Relaxed point defects in In2CdGeN4 (Pmn21)

Each is one defect in a periodic cell, named by the atoms that it adds and removes. Nearby atoms may have rearranged, and its site needn't be the most stable one. Unless it was free, the lattice is the bulk crystal's, which may come from another functional.

One N vacancy (Cd8Ge8In16N31, charge +3), relaxed in r2SCAN+rVV10:
63
Lattice="6.9743 5.8587 -5.5674 6.9743 -5.8587 -5.5674 -6.9743 5.8587 -5.5674" pbc="T T T"
N 6.976 5.075 -14.478
In 5.196 3.883 -13.938
In 8.715 3.918 -13.9
N 6.984 1.13 -12.072
N 8.919 3.944 -11.775
N 1.939 3.993 -11.799
N 5.023 3.96 -11.804
N 1.952 9.816 -11.785
N 10.459 0.739 -11.703
N 3.526 0.755 -11.653
N 3.499 6.614 -11.68
In 1.825 1.926 -11.544
In 8.737 1.897 -11.151
Ge 3.497 4.822 -11.161
In 1.752 7.769 -11.154
In 5.257 1.929 -11.148
Cd 6.981 4.87 -11.125
N 3.459 -1.12 -9.263
N 10.466 -1.113 -9.272
N 3.493 4.667 -9.293
N -1.495 1.942 -9.03
N 8.517 1.922 -9.013
N 5.482 1.953 -9.019
N -1.529 7.744 -9.023
N 1.541 7.753 -9.011
N 6.942 -0.726 -8.903
N -0.023 5.108 -8.918
N 6.978 5.114 -8.897
In 5.246 -1.916 -8.357
In 8.677 -1.842 -8.41
Cd 10.41 0.952 -8.369
Ge 6.998 1.062 -8.358
In 8.708 3.957 -8.363
Cd 3.506 6.825 -8.39
Ge 0.001 6.918 -8.361
Cd 3.739 0.836 -8.314
In -1.745 3.979 -8.332
In 5.265 3.966 -8.335
Ge -0.328 0.842 -8.208
In 1.76 4.268 -8.248
N 6.957 -4.737 -6.489
N 6.978 1.142 -6.5
N -0.001 1.15 -6.462
N 5.01 -1.911 -6.222
N 1.949 3.939 -6.185
N 5.021 3.945 -6.205
N -1.968 3.957 -6.202
N 3.473 0.749 -6.124
In 5.197 -3.95 -5.615
Ge 3.478 -1.057 -5.575
Cd 6.943 -0.929 -5.611
In 5.228 1.904 -5.59
Ge -3.505 4.812 -5.562
Ge 3.51 4.824 -5.565
Cd -0.035 4.937 -5.574
Cd 6.979 4.896 -5.618
In -1.79 1.938 -5.54
In 1.781 1.901 -5.534
N 3.491 -1.144 -3.714
N -1.533 1.912 -3.424
N 1.542 1.925 -3.381
Cd 3.522 0.911 -2.844
Ge -0.01 1.034 -2.804

One N vacancy (Cd8Ge8In16N31, charge -3), loosely relaxed in r2SCAN+rVV10:
63
Lattice="6.9743 5.8587 -5.5674 6.9743 -5.8587 -5.5674 -6.9743 5.8587 -5.5674" pbc="T T T"
N 6.889 5.007 -14.478
In 5.218 3.852 -13.909
In 8.672 3.974 -13.93
N 6.962 1.135 -12.06
N 5.018 3.937 -11.768
N 8.931 3.943 -11.784
N 1.952 9.807 -11.773
N 10.45 0.743 -11.664
N 3.428 0.77 -11.683
N 1.969 3.917 -11.735
N 3.485 6.613 -11.705
Cd 6.968 4.971 -11.209
In 5.187 1.888 -11.144
In 8.72 1.903 -11.14
Ge 3.497 4.833 -11.122
Cd 0.022 4.902 -11.132
In 1.771 7.763 -11.135
In 1.716 1.895 -10.876
N 10.452 -1.203 -9.261
N 3.568 4.877 -9.272
N 3.444 -1.004 -9.246
N -1.664 1.897 -9.016
N 5.517 1.934 -9.022
N 8.524 1.918 -8.996
N -1.511 7.653 -9.013
N 1.53 7.769 -8.993
N 6.985 -0.737 -8.892
N 6.998 5.138 -8.923
N 0.128 4.997 -8.85
Ge -0.019 1.036 -8.568
In 5.217 -1.838 -8.373
Cd 10.429 0.882 -8.38
Cd 3.41 1.178 -8.401
In 1.953 3.737 -8.371
In -1.7 3.937 -8.358
In 5.272 3.975 -8.385
In 8.714 3.967 -8.359
Ge 0.043 6.821 -8.352
Cd 3.507 6.875 -8.352
In 8.684 -1.941 -8.314
Ge 7 1.049 -8.35
N 0.013 1.169 -6.635
N 6.985 -4.684 -6.5
N 6.985 1.133 -6.482
N 5.02 -1.884 -6.227
N 5.006 3.94 -6.232
N -1.979 3.973 -6.207
N 1.937 3.98 -6.194
N 3.475 0.746 -6.138
In 5.203 -3.939 -5.596
Ge 3.484 -1.037 -5.572
In -1.734 1.901 -5.622
In 1.735 1.915 -5.62
In 5.207 1.892 -5.589
Ge -3.507 4.847 -5.56
Ge 3.479 4.806 -5.554
Cd 0.002 4.906 -5.596
Cd 6.955 4.933 -5.611
N 3.507 -1.137 -3.706
N 1.523 1.913 -3.475
N -1.527 1.978 -3.463
Cd 3.445 0.944 -2.797
Ge -0.005 1.076 -2.795

One N vacancy (Cd8Ge8In16N31, charge +1), relaxed in r2SCAN+rVV10:
63
Lattice="6.9743 5.8587 -5.5674 6.9743 -5.8587 -5.5674 -6.9743 5.8587 -5.5674" pbc="T T T"
N 6.974 5.087 -14.473
In 5.231 3.963 -13.924
In 8.716 3.963 -13.924
N 6.974 1.145 -12.054
N 5.006 3.941 -11.779
N 8.942 3.941 -11.779
N 1.938 3.954 -11.767
N 1.963 9.807 -11.788
N 3.487 0.752 -11.681
N 10.462 0.752 -11.681
N 3.496 6.609 -11.685
Cd 6.974 4.914 -11.162
In 1.771 7.767 -11.168
In 1.754 1.893 -11.149
In 5.201 1.903 -11.124
In 8.747 1.903 -11.124
Ge 3.48 4.822 -11.134
N 3.492 -1.147 -9.286
N 10.455 -1.146 -9.286
N 3.435 4.712 -9.266
N -1.522 1.905 -9.003
N 1.52 1.905 -9.003
N 5.441 1.909 -8.985
N 8.506 1.91 -8.984
N -1.539 7.748 -9.013
N 1.539 7.748 -9.014
N 6.974 -0.748 -8.877
N 6.974 5.1 -8.9
In 5.247 -1.91 -8.356
In 8.701 -1.909 -8.356
Cd 3.48 0.945 -8.383
Cd 10.466 0.946 -8.383
Ge -0.001 1.024 -8.357
In -1.632 3.974 -8.399
In 1.631 3.974 -8.4
In 5.224 3.958 -8.363
In 8.724 3.959 -8.364
Cd 3.51 6.794 -8.375
Ge 6.974 1.041 -8.34
Ge 0 6.989 -8.327
N 6.974 -4.719 -6.504
N 0 1.125 -6.498
N 6.974 1.112 -6.463
N -1.933 3.969 -6.255
N 1.934 3.967 -6.256
N 5.036 -1.905 -6.199
N 5.011 3.949 -6.221
N 3.479 0.75 -6.117
In 5.22 -3.966 -5.582
Ge 3.495 -1.037 -5.566
Cd 6.974 -0.967 -5.588
In -1.751 1.917 -5.599
In 1.75 1.916 -5.599
In 5.203 1.909 -5.601
Ge -3.477 4.817 -5.59
Ge 3.477 4.817 -5.59
Cd 6.974 4.915 -5.611
Cd 0 4.913 -5.549
N 3.539 -1.148 -3.698
N -1.532 1.912 -3.449
N 1.531 1.912 -3.449
Cd 3.463 0.936 -2.807
Ge 0 1.042 -2.802

One N vacancy (Cd8Ge8In16N31, charge -1), loosely relaxed in r2SCAN+rVV10:
63
Lattice="6.9743 5.8587 -5.5674 6.9743 -5.8587 -5.5674 -6.9743 5.8587 -5.5674" pbc="T T T"
N 6.971 5.107 -14.469
In 5.244 3.947 -13.95
In 8.701 3.949 -13.953
N 6.973 1.152 -12.068
N 1.982 3.966 -11.781
N 5.069 3.988 -11.788
N 8.88 3.988 -11.791
N 1.975 9.804 -11.784
N 3.536 0.724 -11.687
N 10.407 0.721 -11.694
N 3.567 6.633 -11.676
In 1.785 1.895 -11.166
Cd 6.976 5.059 -11.173
In 1.794 7.761 -11.156
In 5.228 1.927 -11.141
In 8.719 1.927 -11.143
Ge 3.515 4.833 -11.141
N 3.496 -1.139 -9.278
N 10.45 -1.139 -9.277
N 3.492 4.721 -9.28
N -1.55 1.914 -9.037
N 1.531 1.909 -9.025
N 5.442 1.918 -8.994
N 8.501 1.92 -8.996
N -1.533 7.761 -9.015
N 1.531 7.761 -9.016
N 6.974 -0.732 -8.907
N -0.001 5.109 -8.898
N 6.973 5.119 -8.892
In 5.251 -1.898 -8.36
In 8.696 -1.896 -8.354
Cd 3.476 0.951 -8.385
Cd 10.463 0.951 -8.386
In -1.736 3.947 -8.38
In 1.732 3.944 -8.376
In 5.246 3.964 -8.354
In 8.701 3.965 -8.356
Cd 3.486 6.803 -8.386
Ge 0 6.901 -8.366
Ge -0.014 1.055 -8.35
Ge 6.972 1.052 -8.348
N 6.971 -4.721 -6.462
N 6.975 1.14 -6.477
N 4.991 -1.891 -6.22
N -1.922 3.884 -6.224
N 1.921 3.881 -6.221
N 4.998 3.945 -6.215
N 3.409 0.776 -6.108
In 5.18 -3.963 -5.606
Ge 3.458 -1.024 -5.577
Cd 6.972 -0.958 -5.594
In -1.58 1.836 -5.566
In 1.587 1.836 -5.55
In 5.181 1.902 -5.587
Ge -3.45 4.784 -5.574
Ge 3.448 4.783 -5.575
Cd 0 4.932 -5.605
Cd 6.973 4.907 -5.597
N 3.479 -1.134 -3.716
N -1.538 1.913 -3.392
N 1.539 1.914 -3.379
Cd 3.489 0.944 -2.813
Ge -0.001 1.049 -2.751

One N vacancy (Cd8Ge8In16N31, charge +2, atomic moments summing to 0.6 μB), relaxed in r2SCAN+rVV10:
63
Lattice="6.9743 5.8587 -5.5674 6.9743 -5.8587 -5.5674 -6.9743 5.8587 -5.5674" pbc="T T T"
N 6.988 5.102 -14.477
In 5.225 3.909 -13.945
In 8.712 3.925 -13.911
N 6.984 1.129 -12.071
N 8.92 3.947 -11.777
N 1.95 3.978 -11.782
N 5.03 3.959 -11.806
N 1.955 9.816 -11.784
N 10.455 0.741 -11.69
N 3.501 6.615 -11.688
N 3.497 0.764 -11.65
In 1.789 1.934 -11.271
In 5.249 1.919 -11.156
Ge 3.504 4.825 -11.158
In 1.755 7.767 -11.16
In 8.733 1.9 -11.146
Cd 6.979 4.893 -11.137
N 3.463 -1.102 -9.26
N 10.463 -1.138 -9.284
N 3.494 4.693 -9.29
N -1.527 1.936 -9.019
N 5.461 1.939 -9.017
N 8.509 1.925 -9.005
N -1.515 7.738 -9.013
N 1.542 7.757 -9.016
N 6.963 -0.737 -8.911
N 0.007 5.077 -8.904
N 6.979 5.127 -8.891
In 5.243 -1.894 -8.361
In 8.688 -1.878 -8.375
Cd 3.593 0.923 -8.366
Cd 10.421 0.932 -8.381
Ge 6.984 1.051 -8.361
In 1.75 3.992 -8.357
In 8.709 3.966 -8.363
Cd 3.483 6.795 -8.378
Ge 0.022 6.886 -8.361
Ge -0.188 0.945 -8.274
In -1.748 3.985 -8.346
In 5.267 3.967 -8.349
N 6.973 -4.711 -6.472
N 6.975 1.14 -6.5
N -0.002 1.152 -6.471
N 5.009 -1.903 -6.221
N 1.956 3.926 -6.232
N 5.026 3.945 -6.213
N -1.964 3.963 -6.205
N 3.47 0.756 -6.142
In 5.193 -3.946 -5.61
Ge 3.477 -1.042 -5.581
Cd 6.95 -0.928 -5.603
In 5.22 1.9 -5.588
Ge -3.5 4.818 -5.561
Ge 3.497 4.812 -5.585
Cd 0.001 4.92 -5.601
Cd 6.978 4.909 -5.617
In -1.781 1.934 -5.544
In 1.771 1.904 -5.536
N 3.486 -1.117 -3.715
N -1.54 1.916 -3.414
N 1.538 1.924 -3.406
Cd 3.497 0.946 -2.81
Ge 0.002 1.054 -2.783

One N vacancy (Cd8Ge8In16N31, charge -2, atomic moments summing to 0.7 μB), relaxed in r2SCAN+rVV10:
63
Lattice="6.9743 5.8587 -5.5674 6.9743 -5.8587 -5.5674 -6.9743 5.8587 -5.5674" pbc="T T T"
N 6.919 5.021 -14.483
In 5.232 3.866 -13.914
In 8.693 3.964 -13.928
N 6.964 1.138 -12.059
N 5.024 3.943 -11.776
N 8.934 3.941 -11.782
N 1.953 9.811 -11.774
N 10.45 0.747 -11.663
N 3.429 0.78 -11.676
N 1.971 3.908 -11.741
N 3.485 6.609 -11.708
Cd 6.974 4.962 -11.21
In 5.193 1.895 -11.146
In 8.719 1.901 -11.135
Ge 3.498 4.826 -11.13
Cd 0.024 4.904 -11.134
In 1.77 7.764 -11.139
In 1.686 1.88 -10.921
N 10.464 -1.186 -9.251
N 3.553 4.838 -9.276
N 3.452 -1.005 -9.246
N -1.628 1.908 -9.025
N 5.493 1.928 -9.017
N 8.516 1.92 -8.99
N -1.51 7.669 -9.005
N 1.538 7.767 -8.995
N 6.986 -0.741 -8.882
N 0.123 5.008 -8.853
N 6.991 5.131 -8.933
Ge -0.019 1.028 -8.545
In 5.22 -1.848 -8.374
Cd 10.437 0.901 -8.387
Cd 3.404 1.158 -8.383
In -1.698 3.952 -8.359
In 5.268 3.97 -8.377
In 8.711 3.969 -8.36
Ge 0.044 6.83 -8.352
Cd 3.504 6.847 -8.356
In 8.692 -1.939 -8.323
Ge 6.99 1.047 -8.346
In 1.925 3.754 -8.349
N 0.012 1.169 -6.633
N 6.964 -4.702 -6.516
N 6.982 1.136 -6.479
N 5.023 -1.886 -6.227
N 5.005 3.94 -6.224
N -1.978 3.979 -6.209
N 1.934 3.988 -6.175
N 3.476 0.745 -6.126
In 5.202 -3.938 -5.605
Ge 3.488 -1.038 -5.569
In -1.741 1.908 -5.629
In 1.741 1.92 -5.618
In 5.206 1.893 -5.582
Ge -3.507 4.852 -5.56
Cd -0.002 4.914 -5.586
Cd 6.955 4.925 -5.616
Ge 3.482 4.812 -5.547
N 3.506 -1.138 -3.702
N 1.522 1.911 -3.476
N -1.534 1.967 -3.476
Cd 3.448 0.947 -2.798
Ge -0.01 1.069 -2.81

One Cd vacancy (Cd7Ge8In16N32, charge -2), relaxed in r2SCAN+rVV10:
63
Lattice="6.9743 5.8587 -5.5674 6.9743 -5.8587 -5.5674 -6.9743 5.8587 -5.5674" pbc="T T T"
N 6.974 5.1 -14.44
In 5.245 3.924 -13.892
In 8.702 3.924 -13.892
N 6.974 1.263 -12.131
N 8.942 3.9 -11.75
N 1.962 3.953 -11.837
N 1.904 9.82 -11.795
N 3.457 0.741 -11.682
N 10.49 0.741 -11.682
N 5.007 3.9 -11.75
N 3.507 6.595 -11.679
Cd 6.974 4.873 -11.171
In 1.773 7.768 -11.169
In 5.248 1.797 -11.139
In 8.699 1.798 -11.139
In 1.759 1.937 -11.147
Ge 3.48 4.8 -11.142
N 3.448 -1.135 -9.277
N 10.499 -1.134 -9.278
N 3.461 4.709 -9.274
N -1.52 1.935 -8.999
N 1.518 1.935 -8.999
N 5.438 1.903 -8.99
N 8.51 1.903 -8.99
N 0 5.128 -8.956
N -1.544 7.766 -9.036
N 1.543 7.766 -9.036
N 6.974 -0.736 -8.859
N 6.974 5.111 -8.903
In 5.27 -1.872 -8.453
In 8.678 -1.871 -8.452
Cd 3.465 0.947 -8.378
Cd 10.482 0.947 -8.378
Ge -0.001 1.044 -8.354
Ge 6.975 1.018 -8.352
In 5.236 3.95 -8.377
In 8.712 3.95 -8.377
Cd 3.487 6.798 -8.382
Ge -0.001 6.913 -8.369
In -1.691 3.992 -8.283
In 1.69 3.993 -8.284
N 6.974 -4.708 -6.487
N 0 1.105 -6.488
N 6.974 1.164 -6.482
N 5.012 -1.905 -6.269
N -2.037 3.915 -6.214
N 2.036 3.916 -6.214
N 5.071 3.961 -6.228
N 3.467 0.738 -6.112
In 5.214 -3.922 -5.58
Ge 3.494 -1.058 -5.575
Cd 6.974 -0.946 -5.644
In -1.738 1.939 -5.583
In 1.737 1.94 -5.583
In 5.201 1.91 -5.602
Ge -3.512 4.796 -5.585
Ge 3.511 4.796 -5.586
Cd 6.974 4.931 -5.572
N 3.513 -1.15 -3.706
N -1.535 1.903 -3.432
N 1.533 1.904 -3.433
Cd 3.486 0.94 -2.815
Ge 0 1.045 -2.787

One Cd vacancy (Cd7Ge8In16N32, charge -1, atomic moments summing to 0.7 μB), loosely relaxed in r2SCAN+rVV10:
63
Lattice="6.9743 5.8587 -5.5674 6.9743 -5.8587 -5.5674 -6.9743 5.8587 -5.5674" pbc="T T T"
N 6.971 5.105 -14.448
In 5.25 3.924 -13.889
In 8.696 3.925 -13.893
N 6.975 1.243 -12.121
N 5.01 3.905 -11.752
N 8.936 3.91 -11.755
N 1.96 3.955 -11.82
N 1.914 9.811 -11.8
N 3.462 0.748 -11.677
N 10.483 0.753 -11.678
N 3.5 6.597 -11.678
Cd 6.972 4.876 -11.172
In 1.768 7.761 -11.162
In 5.251 1.809 -11.136
In 8.694 1.818 -11.135
In 1.758 1.937 -11.146
Ge 3.485 4.801 -11.144
N 3.453 -1.136 -9.27
N 10.491 -1.135 -9.266
N 3.472 4.716 -9.274
N -1.523 1.933 -8.999
N 1.52 1.931 -8.997
N 5.437 1.901 -8.991
N 8.51 1.903 -8.99
N -1.545 7.765 -9.029
N 1.541 7.765 -9.03
N 6.976 -0.74 -8.861
N -0.002 5.129 -8.948
N 6.974 5.115 -8.902
In 5.271 -1.87 -8.435
In 8.676 -1.871 -8.425
Cd 3.47 0.948 -8.377
Ge -0.003 1.045 -8.356
Ge 6.974 1.017 -8.358
Cd 10.477 0.953 -8.372
In 5.243 3.947 -8.389
In 8.707 3.95 -8.385
Cd 3.484 6.803 -8.379
Ge -0.001 6.917 -8.361
In -1.7 3.991 -8.327
In 1.693 3.99 -8.344
N 6.972 -4.71 -6.484
N -0.002 1.117 -6.488
N 6.974 1.171 -6.487
N 5.012 -1.9 -6.258
N -2.105 3.874 -6.258
N 2.143 3.855 -6.277
N 5.053 3.95 -6.234
N 3.473 0.741 -6.113
In 5.215 -3.915 -5.579
Ge 3.488 -1.056 -5.577
Cd 6.972 -0.934 -5.649
In -1.743 1.911 -5.569
In 1.738 1.897 -5.564
In 5.207 1.899 -5.593
Ge -3.531 4.822 -5.564
Ge 3.541 4.835 -5.555
Cd 6.976 4.94 -5.574
N 3.502 -1.141 -3.708
N -1.536 1.908 -3.427
N 1.532 1.91 -3.427
Cd 3.486 0.942 -2.809
Ge -0.003 1.047 -2.784

One Ge vacancy (Cd8Ge7In16N32, charge -4), relaxed in r2SCAN+rVV10:
63
Lattice="6.9743 5.8587 -5.5674 6.9743 -5.8587 -5.5674 -6.9743 5.8587 -5.5674" pbc="T T T"
N 6.974 4.972 -14.545
In 5.292 3.995 -13.937
In 8.656 3.996 -13.937
Cd 3.516 6.793 -13.939
N 6.975 1.164 -12.048
N 4.978 3.926 -11.782
N 8.972 3.926 -11.783
N 1.939 3.976 -11.801
N 1.981 9.796 -11.821
N 3.476 0.732 -11.702
N 10.474 0.732 -11.701
N 3.464 6.618 -11.67
Cd 6.974 4.944 -11.227
In 1.733 1.905 -11.066
In 5.182 1.895 -11.145
In 8.767 1.895 -11.145
Ge 3.47 4.829 -11.132
In 1.761 7.785 -11.12
Cd 0 10.814 -11.123
N 3.494 -1.172 -9.286
N 10.454 -1.173 -9.286
N 3.504 4.789 -9.272
N 5.457 1.903 -9.009
N 8.491 1.903 -9.009
N -1.71 1.966 -9.018
N 1.708 1.965 -9.019
N -1.553 7.737 -8.983
N 1.553 7.737 -8.983
N 6.974 -0.738 -8.901
N 0 5.117 -8.874
N 6.974 5.096 -8.881
In 5.245 -1.907 -8.363
In 8.703 -1.907 -8.364
Cd 3.457 0.935 -8.372
Ge 6.974 1.05 -8.354
In -1.73 3.906 -8.378
In 1.729 3.905 -8.378
In 5.231 3.949 -8.387
In 8.718 3.95 -8.388
Cd 3.511 6.828 -8.373
Ge 0 6.905 -8.353
N 6.975 -4.697 -6.516
N 6.975 1.159 -6.485
N 0 1.094 -6.412
N 4.995 3.937 -6.253
N 5.036 -1.883 -6.233
N -1.941 3.968 -6.213
N 1.942 3.967 -6.213
N 3.511 0.759 -6.103
Ge 3.505 -1.03 -5.564
Cd 6.975 -0.936 -5.57
In -1.712 1.883 -5.641
In 1.712 1.882 -5.642
In 5.214 1.925 -5.552
Ge -3.477 4.808 -5.581
Ge 3.478 4.808 -5.581
Cd 0.001 4.913 -5.611
In 5.243 -3.954 -5.498
N 3.47 -1.069 -3.704
N -1.534 1.927 -3.435
N 1.533 1.928 -3.436
Ge 0 1.05 -2.81
Cd 3.462 0.971 -2.806

One Ge vacancy (Cd8Ge7In16N32, charge -3, atomic moments summing to 0.7 μB), loosely relaxed in r2SCAN+rVV10:
63
Lattice="6.9743 5.8587 -5.5674 6.9743 -5.8587 -5.5674 -6.9743 5.8587 -5.5674" pbc="T T T"
N 6.974 4.794 -14.613
In 5.195 3.986 -13.883
In 8.754 3.984 -13.883
N 6.974 1.172 -12.04
N 4.977 3.934 -11.754
N 8.971 3.933 -11.754
N 1.94 3.976 -11.809
N 1.964 9.812 -11.801
N 3.485 0.733 -11.717
N 10.465 0.734 -11.716
N 3.461 6.619 -11.66
Cd 6.974 4.935 -11.168
In 1.751 1.914 -11.081
In 5.183 1.891 -11.13
In 8.765 1.889 -11.13
Ge 3.455 4.833 -11.118
In 1.763 7.789 -11.125
N 3.512 -1.148 -9.289
N 10.437 -1.148 -9.291
N 3.476 4.78 -9.259
N -1.679 1.919 -9.025
N 1.682 1.92 -9.031
N 5.458 1.918 -8.999
N 8.492 1.918 -8.999
N -1.535 7.787 -8.982
N 1.535 7.785 -8.982
N 6.974 -0.723 -8.908
N 0 5.133 -8.878
N 6.974 5.099 -8.851
In 5.261 -1.904 -8.37
In 8.688 -1.904 -8.372
Cd 3.468 0.958 -8.366
Cd 10.479 0.957 -8.364
In -1.708 3.873 -8.379
In 1.706 3.869 -8.382
In 5.217 3.96 -8.381
In 8.729 3.961 -8.38
Cd 3.504 6.829 -8.388
Ge 6.975 1.062 -8.347
Ge 0 6.919 -8.341
N 6.976 -4.667 -6.521
N -0.001 1.047 -6.46
N 6.975 1.165 -6.478
N 5.035 -1.884 -6.238
N -1.943 3.953 -6.217
N 1.943 3.953 -6.219
N 5.011 3.953 -6.234
N 3.513 0.761 -6.094
In -1.697 1.865 -5.652
In 1.697 1.866 -5.652
Cd 6.974 4.991 -5.656
Ge 3.519 -1.025 -5.552
Cd 6.975 -0.933 -5.576
In 5.212 1.931 -5.558
Ge -3.471 4.813 -5.588
Ge 3.472 4.813 -5.59
Cd -0.001 4.914 -5.616
In 5.227 -3.947 -5.512
N 3.497 -1.08 -3.693
N -1.534 1.929 -3.447
N 1.534 1.929 -3.447
Cd 3.471 0.971 -2.821
Ge 0 1.061 -2.813

One In vacancy (Cd8Ge8In15N32, charge -3), loosely relaxed in r2SCAN+rVV10:
63
Lattice="6.9743 5.8587 -5.5674 6.9743 -5.8587 -5.5674 -6.9743 5.8587 -5.5674" pbc="T T T"
N 6.968 5.106 -14.461
In 5.239 3.954 -13.946
In 8.706 3.963 -13.946
N 6.962 1.185 -12.049
N 1.945 4.035 -11.764
N 5.013 3.955 -11.8
N 8.941 3.952 -11.797
N 1.996 9.765 -11.787
N 3.516 0.689 -11.692
N 3.504 6.641 -11.683
N 10.47 0.775 -11.644
In 5.114 1.9 -11.164
Ge 3.461 4.823 -11.164
Cd 6.96 4.876 -11.153
Cd 0.152 10.96 -11.164
In 8.733 1.914 -11.139
In 1.752 7.739 -11.148
N 3.507 -1.193 -9.292
N 10.435 -1.162 -9.275
N 3.516 4.76 -9.28
N -1.545 1.9 -8.993
N 5.447 1.921 -9.009
N 8.501 1.91 -8.995
N -1.565 7.76 -8.998
N 1.513 7.767 -8.998
N 6.989 -0.757 -8.905
N -0.016 5.124 -8.89
N 6.976 5.095 -8.909
N 1.533 1.896 -8.819
Cd 3.442 0.948 -8.522
In 1.732 3.918 -8.476
In 5.261 -1.909 -8.352
Cd 10.458 0.917 -8.379
Ge 6.964 1.035 -8.358
In -1.736 3.952 -8.367
In 8.704 -1.984 -8.265
Ge 0.013 1.053 -8.333
In 5.246 3.961 -8.332
In 8.702 3.958 -8.349
Cd 3.482 6.808 -8.346
Ge -0.026 6.908 -8.346
N 6.998 -4.663 -6.537
N -0.042 1.071 -6.452
N 6.954 1.146 -6.493
N 1.972 3.991 -6.276
N 5.012 -1.9 -6.209
N 3.496 0.753 -6.159
N -1.901 3.911 -6.226
N 5.06 3.984 -6.182
In 1.747 1.926 -5.687
In 5.306 -3.958 -5.588
Ge 3.49 -1.02 -5.578
Cd 7.004 -1 -5.599
In -1.754 1.896 -5.558
In 5.2 1.918 -5.579
Ge -3.441 4.817 -5.602
Ge 3.492 4.825 -5.572
Cd 0.026 4.933 -5.609
N 3.478 -1.127 -3.712
N 1.488 1.91 -3.539
N -1.56 1.913 -3.435
Ge -0.013 1.048 -2.776
Cd 3.377 0.971 -2.72

One In vacancy (Cd8Ge8In15N32, charge -2, atomic moments summing to 0.7 μB), loosely relaxed in r2SCAN+rVV10:
63
Lattice="6.9743 5.8587 -5.5674 6.9743 -5.8587 -5.5674 -6.9743 5.8587 -5.5674" pbc="T T T"
N 6.972 5.111 -14.465
In 5.252 3.952 -13.95
In 8.703 3.966 -13.942
N 6.98 1.168 -12.049
N 5.012 3.929 -11.797
N 8.936 3.948 -11.797
N 1.921 4.164 -11.834
N 1.985 9.78 -11.792
N 3.556 0.693 -11.718
N 3.466 6.6 -11.688
N 10.478 0.769 -11.645
Cd 0.152 10.981 -11.165
In 5.153 1.877 -11.147
In 8.743 1.91 -11.139
Ge 3.521 4.815 -11.121
Cd 6.97 4.872 -11.147
In 1.744 7.763 -11.138
N 3.497 -1.179 -9.295
N 10.447 -1.155 -9.266
N 3.509 4.731 -9.262
N -1.54 1.906 -8.997
N 5.456 1.917 -8.996
N 8.505 1.904 -8.992
N -1.555 7.762 -8.999
N 1.523 7.766 -8.994
N 6.98 -0.762 -8.898
N -0.016 5.124 -8.889
N 6.973 5.099 -8.904
N 1.539 1.913 -8.79
Cd 3.449 0.951 -8.516
In 8.691 -1.99 -8.374
In 5.244 -1.918 -8.363
Cd 10.465 0.929 -8.391
Ge 6.973 1.031 -8.352
In 1.718 3.933 -8.417
In -1.742 3.953 -8.36
In 8.701 3.957 -8.356
Ge 0.011 1.054 -8.339
In 5.259 3.953 -8.318
Cd 3.483 6.805 -8.34
Ge -0.019 6.911 -8.345
N 7.007 -4.637 -6.539
N -0.056 1.062 -6.457
N 6.964 1.13 -6.483
N 5.002 -1.909 -6.221
N 3.501 0.75 -6.158
N -1.932 3.896 -6.221
N 1.969 3.988 -6.235
N 5.07 3.987 -6.174
In 1.745 1.906 -5.704
In 5.302 -3.956 -5.587
Ge 3.484 -1.025 -5.581
Cd 6.93 -0.967 -5.577
In -1.769 1.881 -5.567
In 5.2 1.92 -5.578
Ge -3.456 4.827 -5.601
Ge 3.5 4.826 -5.566
Cd 0.002 4.925 -5.611
N 3.478 -1.136 -3.717
N 1.495 1.891 -3.545
N -1.561 1.904 -3.448
Ge -0.013 1.049 -2.778
Cd 3.396 0.958 -2.74

One interstitial N atom (Cd8Ge8In16N33, charge +1, atomic moments summing to 1.4 μB), loosely relaxed in r2SCAN+rVV10:
65
Lattice="6.9743 5.8587 -5.5674 6.9743 -5.8587 -5.5674 -6.9743 5.8587 -5.5674" pbc="T T T"
N 6.966 5.093 -14.458
In 5.242 3.949 -13.924
In 8.69 3.938 -13.912
N 2.261 4.121 -12.069
N 6.953 1.175 -12.025
N 8.906 3.936 -11.774
N 5.108 3.97 -11.774
N 1.955 9.802 -11.752
N 3.483 0.737 -11.661
N 10.445 0.764 -11.677
N 3.544 6.694 -11.67
N 1.336 3.679 -11.283
In 5.193 1.919 -11.117
In 8.721 1.907 -11.116
Cd 7.03 4.923 -11.119
Ge 3.717 4.958 -11.105
In 1.761 7.758 -11.114
In 1.668 1.547 -10.983
N 10.483 -1.127 -9.309
N 3.487 4.721 -9.295
N 3.479 -1.159 -9.249
N -1.518 1.9 -8.984
N 5.436 1.901 -8.984
N 8.509 1.893 -8.972
N -1.551 7.765 -8.978
N 1.518 7.751 -8.981
N 6.935 -0.744 -8.889
N 1.554 1.831 -8.885
N 6.972 5.086 -8.876
N -0.038 5.116 -8.819
In 8.665 -1.907 -8.618
Cd 10.467 0.94 -8.376
In 1.702 3.93 -8.418
In 5.243 3.94 -8.362
Cd 3.472 6.808 -8.351
In 5.232 -1.923 -8.328
Cd 3.532 0.9 -8.314
Ge -0.022 1.007 -8.301
Ge 6.971 1.044 -8.34
In -1.759 3.926 -8.324
In 8.694 3.934 -8.323
Ge -0.017 6.913 -8.313
N 6.92 -4.817 -6.474
N 6.958 1.19 -6.475
N -0.02 1.124 -6.449
N 4.942 -1.944 -6.205
N 4.985 3.944 -6.241
N -1.95 3.968 -6.192
N 1.94 3.952 -6.234
N 3.487 0.73 -6.068
In 5.21 -3.968 -5.555
In 1.757 1.892 -5.609
Ge 3.475 4.833 -5.604
Cd 6.927 4.815 -5.578
Cd -0.01 4.952 -5.626
Ge 3.437 -1.062 -5.539
Cd 6.614 -0.739 -5.462
In 5.172 1.946 -5.548
In -1.714 1.968 -5.521
Ge -3.481 4.796 -5.541
N 3.469 -1.158 -3.677
N -1.533 1.896 -3.388
N 1.52 1.878 -3.438
Cd 3.471 0.932 -2.795
Ge -0.007 1.012 -2.77
